Relaxed structures from a DFT study of the asymmetric 40.5° grain boundary (5 -14 3)/(-5 -13 6) (Σ23) in fluorite CoSi2

They can include metastable forms and reference structures, such as a clean host or a free molecule. Learned potentials proposed many of the starting structures, and made any amorphous part.

A form of the boundary (174 Co and 348 Si atoms), relaxed in r2SCAN:
522
Lattice="14.5572 0 -0.0016 -4.8524 14.7181 -0.0124 3.3901 -1.4974 30.9185" pbc="T T T"
Si 2.404 3.702 0.042
Co 4.852 7.359 0
Si 8.754 5.287 0.156
Co 11.16 8.94 0.197
Si -0.998 12.631 0.182
Co 2.909 10.543 0.329
Si 5.362 14.231 0.341
Si 0.475 6.881 0.386
Si 1.929 1.13 0.523
Si 6.814 8.459 0.494
Co 9.23 12.136 0.528
Si 8.253 2.73 0.71
Si -1.462 10.059 0.731
Co 0.962 13.754 0.668
Co 12.15 0.643 0.877
Si -0.007 4.343 0.881
Si 4.851 11.666 0.87
Co 3.876 2.27 1.05
Si 6.315 5.933 1.06
Si -3.405 13.282 1.055
Si 7.755 0.147 1.216
Co 10.213 3.848 1.203
Si -1.952 7.501 1.269
Si 14.076 1.794 1.417
Co 1.927 5.461 1.449
Si 4.369 9.114 1.4
Si 5.833 3.361 1.59
Co 8.289 7.047 1.553
Si 10.651 10.684 1.615
Si 2.436 12.318 1.711
Si 12.135 4.993 1.754
Co -0.008 8.618 1.796
Si 3.892 6.558 1.937
Co 6.342 10.225 1.877
Si 8.745 13.908 1.923
Si 5.354 0.819 2.035
Co -1.972 11.819 2.131
Si 10.212 8.16 2.156
Si 11.662 2.405 2.277
Si 1.947 9.731 2.257
Co 4.378 13.453 2.265
Co 0.969 0.343 2.471
Si 3.404 4.028 2.474
Si 8.281 11.333 2.458
Si 9.732 5.599 2.622
Si -0.015 12.933 2.562
Co 7.306 1.893 2.651
Co 13.589 3.582 2.83
Si 6.344 14.542 2.796
Si 1.439 7.193 2.902
Si 2.894 1.5 2.963
Co 5.363 5.125 3.023
Si 7.786 8.802 2.963
Si 9.251 3.02 3.115
Si -0.506 10.369 3.191
Si 5.89 12.022 3.23
Co 11.661 6.707 3.259
Co 3.399 8.307 3.35
Si 0.97 4.699 3.4
Si 7.316 6.26 3.454
Si -2.455 13.59 3.489
Co 9.698 9.907 3.635
Co 1.447 11.509 3.618
Si 8.715 0.432 3.701
Si -0.937 7.827 3.75
Si 5.362 9.424 3.792
Co 4.353 0.007 3.901
Si 0.512 2.136 3.863
Co 7.819 13.087 3.89
Si 6.791 3.646 3.996
Si -2.925 11.021 4.035
Si 3.389 12.623 4.139
Co 10.688 1.567 4.234
Si 13.11 5.282 4.33
Co 2.435 3.273 4.424
Si 4.846 6.897 4.379
Si 9.713 14.258 4.355
Si 6.299 1.055 4.515
Co 8.769 4.766 4.546
Si 12.658 2.76 4.671
Si 11.111 8.431 4.651
Si 2.912 10.1 4.668
Si 4.371 4.352 4.95
Co 0.493 6.408 4.922
Co 6.817 8.028 4.888
Si 0.914 13.252 4.933
Si 9.192 11.658 5.027
Co 4.93 11.233 5.087
Si 12.185 0.096 5.227
Si 10.707 5.905 5.183
Co -1.47 9.546 5.166
Si 3.918 1.787 5.301
Si 2.459 7.584 5.326
Si 10.19 3.363 5.548
Si 8.715 9.167 5.588
Si 0.516 10.769 5.583
Co -3.407 12.795 5.555
Co 14.091 1.352 5.81
Si 8.317 6.585 5.795
Si 6.834 12.34 5.833
Si -1.393 13.964 5.802
Co 2.775 14.209 5.762
Si 2.025 5.001 5.933
Si 9.694 0.627 6.029
Co 5.838 2.806 5.996
Si 7.64 4.191 6.348
Co 12.1 4.406 6.343
Si 6.331 9.829 6.269
Si -1.821 11.412 6.288
Si 1.585 2.474 6.375
Si 0.096 8.191 6.365
Co 3.988 6.151 6.465
Si 4.465 12.929 6.546
Si 1.124 0.017 6.586
Co 11.686 1.96 6.618
Si 6.076 6.908 6.66
Co 10.049 7.62 6.739
Co 1.998 9.462 6.698
Si 7.496 1.464 6.783
Si -0.496 5.592 6.803
Si 3.953 10.54 6.921
Si 12.121 8.68 6.98
Co 0.022 12.661 6.953
Co 8.176 10.938 7.165
Co 6.337 14.154 7.205
Co 3.181 0.909 7.259
Si 13.732 3.12 7.315
Si 5.444 4.618 7.348
Si 10.19 11.916 7.413
Si 11.685 6.208 7.629
Si 3.702 8.203 7.628
Si 13.172 0.625 7.718
Co 6.009 0.2 7.938
Co 9.498 1.839 7.906
Co 1.153 4.162 7.918
Si 2.135 12.87 7.872
Si 9.995 9.515 8.131
Co -2.468 13.173 8.077
Si 5.046 2.255 8.288
Si 8.598 3.837 8.379
Co -1.066 7.375 8.375
Si 8.023 13.074 8.433
Si 2.936 6.006 8.494
Co 5.396 9.824 8.502
Si -1.061 11.404 8.457
Si 11.14 3.272 8.575
Si 6.561 7.965 8.611
Co 1.763 8.043 8.83
Si 1.288 10.431 8.813
Si 1.656 0.495 8.872
Si 4.63 12.053 8.857
Co 10.13 5.374 9.032
Si 0.512 5.979 9.006
Si 4.141 -0.104 9.227
Si 7.508 1.623 9.194
Si 9.092 7.4 9.156
Si 12.373 9.161 9.287
Co 6.493 3.738 9.365
Co 3.101 2.047 9.523
Si 6.932 11.28 9.56
Si 10.355 13.026 9.624
Co 14.189 0.348 9.692
Si 13.411 2.541 9.726
Si 5.664 5.753 9.698
Co 6.122 13.469 9.813
Si 9.969 0.838 9.897
Si 2.342 4.087 9.857
Si 3.529 9.796 9.89
Co 2.647 11.961 9.94
Si 11.492 6.855 10.143
Si 1.708 14.092 10.111
Si 0.118 8.4 10.22
Co 10.422 8.918 10.336
Co -0.701 10.476 10.319
Si 8.104 5.166 10.363
Co 7.159 7.229 10.539
Si -1.756 12.562 10.462
Si 4.622 3.482 10.611
Co 0.264 4.171 10.648
Co 3.711 5.642 10.704
Si 6.012 9.249 10.745
Si 9.473 10.894 10.703
Si 1.111 1.952 10.759
Co 11.417 2.486 10.828
Si 12.276 0.32 10.915
Si 2.598 7.652 10.934
Si 4.132 13.399 11.045
Si -0.742 6.162 11.145
Co 8.033 0.773 11.194
Si 10.469 4.547 11.155
Si 0.786 11.89 11.316
Si 7.061 2.879 11.436
Co -0.243 13.965 11.361
Si 3.642 1.308 11.615
Si 8.534 8.655 11.649
Si 11.891 10.296 11.55
Co 7.496 10.717 11.706
Co 10.905 12.355 11.679
Si 14.75 -0.299 11.847
Si 5.14 7.064 11.827
Co 4.08 9.094 11.944
Si 6.516 12.796 11.942
Si 12.867 3.895 11.991
Si 1.735 5.493 11.966
Si 3.134 11.209 12.124
Si 9.509 2.251 12.19
Co 11.892 5.995 12.218
Co 0.676 7.548 12.224
Co 8.543 4.332 12.423
Si -0.231 9.663 12.428
Si 6.092 0.646 12.462
Si 10.908 8.066 12.481
Co 5.121 2.725 12.665
Si 7.559 6.417 12.668
Si -2.18 13.829 12.688
Co 1.66 1.186 12.812
Si 4.154 4.822 12.837
Si 0.714 3.29 12.913
Si 8.921 12.187 12.867
Co 12.793 -0.443 13.007
Si 5.558 10.558 12.991
Si 11.858 1.666 13.054
Si 2.173 8.985 13.23
Co 4.594 12.633 13.177
Si 8.491 0.011 13.315
Si 13.299 7.41 13.416
Co 1.23 11.085 13.43
Si 9.966 5.802 13.491
Si 0.249 13.171 13.512
Co 12.367 9.478 13.6
Si 6.59 4.181 13.695
Co 8.986 7.878 13.728
Si 11.393 11.559 13.776
Si 3.158 2.585 13.87
Co 5.608 6.26 13.886
Si 7.982 9.955 13.876
Si 14.28 0.991 14.044
Co 2.186 4.665 14.015
Co 13.329 3.094 14.095
Si 4.589 8.334 14.078
Si 10.878 -0.622 14.228
Co 9.95 1.481 14.329
Si 12.365 5.174 14.349
Si 1.227 6.744 14.282
Si 8.979 3.554 14.545
Si 2.688 12.509 14.457
Co 6.573 -0.128 14.577
Si -0.713 10.908 14.673
Si 5.609 1.951 14.762
Si 10.414 9.321 14.801
Co -1.683 13.003 14.764
Si 2.173 0.363 14.925
Si 7.03 7.726 14.928
Co 9.428 11.402 14.951
Si 3.644 6.109 15.09
Co 6.037 9.794 15.101
Si 8.454 13.478 15.114
Si 0.228 4.509 15.218
Co 2.661 8.188 15.329
Si 5.063 11.87 15.309
Si 11.402 2.924 15.381
Co 13.824 6.597 15.457
Si 1.689 10.27 15.536
Si 8.029 1.323 15.609
Co 10.431 5.006 15.588
Si 12.864 8.684 15.699
Si 4.637 -0.284 15.804
Co 7.055 3.4 15.816
Si 9.448 7.084 15.827
Co 3.664 1.792 15.966
Si 6.061 5.468 15.99
Si 10.919 12.83 15.993
Si 2.677 3.873 16.117
Co 14.775 0.19 16.153
Si 13.804 2.285 16.245
Si 7.483 11.243 16.156
Co 6.519 13.322 16.341
Si 4.112 9.64 16.372
Si 10.404 0.685 16.461
Si 11.865 6.449 16.635
Si 0.727 8.019 16.569
Co 3.142 11.713 16.589
Si 2.214 13.816 16.69
Si 8.502 4.86 16.84
Co -0.238 10.099 16.822
Co 10.905 8.528 16.903
Si -1.188 12.203 16.873
Si 5.11 3.239 17.041
Co 7.484 6.934 17.031
Si 9.933 10.608 17.047
Si 1.698 1.635 17.142
Co 4.106 5.316 17.189
Si 6.501 9.013 17.223
Co 0.724 3.715 17.318
Si 12.842 0.023 17.405
Si 3.125 7.391 17.427
Co 11.862 2.109 17.488
Si -0.207 5.784 17.501
Si 4.601 13.183 17.602
Co 8.498 0.56 17.741
Si 10.919 4.209 17.688
Si 7.534 2.636 17.927
Si 1.233 11.528 17.864
Co 0.299 13.637 17.911
Si 12.378 9.904 18.005
Si 4.171 1.006 18.051
Si 8.938 8.371 18.081
Co 11.432 12.008 18.105
Si 15.271 -0.635 18.23
Si 5.533 6.777 18.25
Co 7.971 10.469 18.252
Si 2.184 5.128 18.436
Si 13.323 3.531 18.49
Co 4.548 8.861 18.494
Si 7 12.548 18.455
Co 12.415 5.645 18.694
Co 1.2 7.198 18.7
Si 3.583 10.942 18.728
Si 9.958 1.985 18.794
Si 0.225 9.299 18.927
Si 6.575 0.398 18.976
Co 9.011 4.1 18.973
Si 11.356 7.701 18.951
Si 7.952 6.13 19.091
Si -1.658 13.492 19.071
Co 2.187 0.839 19.239
Co 5.596 2.477 19.212
Si 4.558 4.539 19.269
Si 9.45 11.885 19.303
Si 1.2 2.898 19.367
Si 6.031 10.314 19.481
Co 13.334 -0.771 19.556
Si 12.306 1.304 19.602
Co 5.059 12.421 19.723
Si 13.833 7.032 19.772
Si 2.623 8.646 19.763
Si 8.96 -0.205 19.873
Si 10.494 5.542 19.983
Si 0.816 12.873 20.003
Co 1.675 10.708 20.089
Si 3.619 2.299 20.215
Si 7.079 3.945 20.172
Co 9.38 7.551 20.213
Si 11.98 11.242 20.159
Co 12.828 9.023 20.269
Si 8.47 9.712 20.307
Co 5.932 5.965 20.379
Si 14.848 0.631 20.456
Co 13.792 2.718 20.598
Co 2.669 4.275 20.582
Si 4.987 8.028 20.554
Si 12.974 4.794 20.698
Si 11.383 -0.898 20.806
Si 1.599 6.338 20.775
Co 10.445 1.233 20.978
Si 9.563 3.398 21.028
Si 3.123 12.356 21.021
Co 6.969 -0.275 21.105
Si 10.749 9.107 21.061
Si 7.428 7.44 21.219
Si -0.319 10.652 21.191
Co -1.097 12.846 21.226
Si 2.736 0.168 21.294
Si 6.159 1.914 21.357
Co 9.99 11.146 21.395
Si 0.719 4.032 21.63
Co 6.598 9.455 21.553
Si 5.583 11.571 21.724
Si 8.95 13.298 21.69
Si 3.999 5.794 21.761
Si 12.58 7.214 21.911
Co 2.961 7.819 21.885
Si 11.436 12.699 22.046
Si 8.462 1.141 22.06
Si 11.803 2.762 22.104
Co 11.328 5.15 22.088
Si 6.53 5.229 22.306
Si 1.951 9.922 22.343
Co 7.696 3.37 22.416
Si 10.156 7.187 22.424
Si 5.068 0.12 22.484
Si 14.152 1.79 22.46
Co 14.158 5.818 22.543
Si 4.494 9.357 22.539
Si 8.045 10.939 22.63
Co 15.559 0.021 22.84
Si 3.097 3.679 22.787
Si 10.957 0.324 23.045
Co 11.939 9.031 22.999
Co 3.594 11.355 23.011
Co 7.083 12.994 22.98
Si -0.08 12.568 23.2
Si 9.39 4.99 23.289
Si 1.407 6.986 23.289
Si 2.902 1.277 23.504
Si 7.647 8.576 23.57
Si -0.64 10.074 23.603
Co 6.755 -0.96 23.712
Co 9.911 12.284 23.659
Co 4.916 2.255 23.752
Si 0.971 4.514 23.938
Co 13.07 0.533 23.965
Si 9.138 2.654 23.996
Si 13.587 7.602 24.115
Si 5.595 11.73 24.135
Co 11.093 3.732 24.219
Co 3.042 5.574 24.178
Si 7.016 6.286 24.257
Co 1.405 11.233 24.299
Si 11.967 13.177 24.332
Si 8.627 0.265 24.371
Co 9.103 7.043 24.452
Si 11.507 10.719 24.543
Si 14.913 1.782 24.63
Si 6.761 3.364 24.649
Si 12.996 5.003 24.553
Co 0.992 8.788 24.574
Si 5.451 9.003 24.569
Co 7.253 10.388 24.921
Si 3.398 12.567 24.889
Si 11.067 8.193 24.985
Si 14.484 -0.771 25.115
Si 6.257 0.853 25.085
Si 4.774 6.608 25.122
Co -0.999 11.842 25.108
Co 10.317 -1.015 25.155
Si 12.575 2.424 25.335
Si 4.376 4.026 25.33
Co 16.499 0.398 25.362
Si 2.902 9.83 25.37
Si 10.633 5.609 25.592
Si 9.174 11.407 25.616
Si 2.385 7.288 25.735
Si 0.907 13.097 25.691
Co 8.162 1.961 25.83
Co 14.562 3.648 25.752
Si 3.9 1.535 25.891
Si 12.178 -0.059 25.984
Co 6.275 5.165 26.029
Co 12.598 6.785 25.996
Si 8.721 8.842 25.968
Si 10.179 3.093 26.25
Si 0.434 10.433 26.247
Si 1.98 4.762 26.267
Co 4.323 8.427 26.372
Si 6.792 12.139 26.403
Si 8.245 6.296 26.539
Co 10.656 9.92 26.493
Si 3.378 -1.064 26.562
Si -0.019 7.911 26.588
Co 2.404 11.626 26.683
Si 9.703 0.571 26.778
Si 16.017 2.173 26.883
Si 6.3 9.548 26.921
Co 5.273 0.107 27.027
Co 8.738 13.187 27.017
Si 7.729 3.77 27.126
Si 12.58 11.058 27.055
Si 14.028 5.367 27.167
Si 4.376 12.762 27.216
Co 11.645 1.685 27.299
Co 3.394 3.286 27.282
Si 15.547 -0.396 27.428
Si 5.775 6.934 27.464
Si 12.122 8.495 27.518
Co 9.693 4.887 27.568
Si 7.202 1.172 27.688
Si 13.598 2.824 27.727
Co 1.431 6.487 27.659
Si 3.84 10.174 27.803
Co 7.728 8.069 27.895
Si 5.305 4.392 27.955
Si 11.653 6.001 28.016
Si 10.197 11.694 27.954
Si 6.748 -1.348 28.122
Co -0.498 9.612 28.088
Si 3.36 7.594 28.296
Co 5.786 11.301 28.267
Si 13.107 0.261 28.355
Si 9.687 9.166 28.444
Co 12.123 12.851 28.447
Si 4.81 1.86 28.459
Si 1.43 10.789 28.641
Co 8.714 -0.26 28.652
Si 11.145 3.463 28.66
Co 15.063 1.374 28.786
Si 2.88 5.034 28.762
Si 7.738 12.375 28.883
Si 4.346 -0.715 28.995
Co 6.749 2.968 29.04
Si 9.2 6.636 28.98
Co 13.099 4.575 29.122
Si 10.656 0.876 29.207
Si 0.957 8.201 29.163
Si 2.441 2.51 29.302
Si 7.258 9.832 29.327
Co 4.803 6.147 29.365
Si 8.723 4.08 29.517
Co 11.164 7.733 29.468
Si -0.984 11.399 29.5
Si 15.044 5.692 29.648
Co 2.878 9.346 29.715
Si 5.336 13.047 29.701
Si 16.496 -0.088 29.863
Si 6.776 7.261 29.858
Co 9.215 10.923 29.868
Si 8.24 1.528 30.047
Si 13.099 8.851 30.037
Co 0.941 12.55 30.04
Co 12.13 -0.56 30.25
Si 14.553 3.135 30.186
Si 4.838 10.464 30.207
Co 3.862 1.058 30.389
Si 6.278 4.735 30.424
Si 11.162 12.063 30.394
Si 12.617 6.312 30.532
Si 7.73 -1.037 30.577
Co 10.182 2.651 30.589
Si 14.089 0.563 30.735
Co 1.931 4.254 30.72
Si 4.338 7.906 30.761
Si 10.688 9.492 30.876
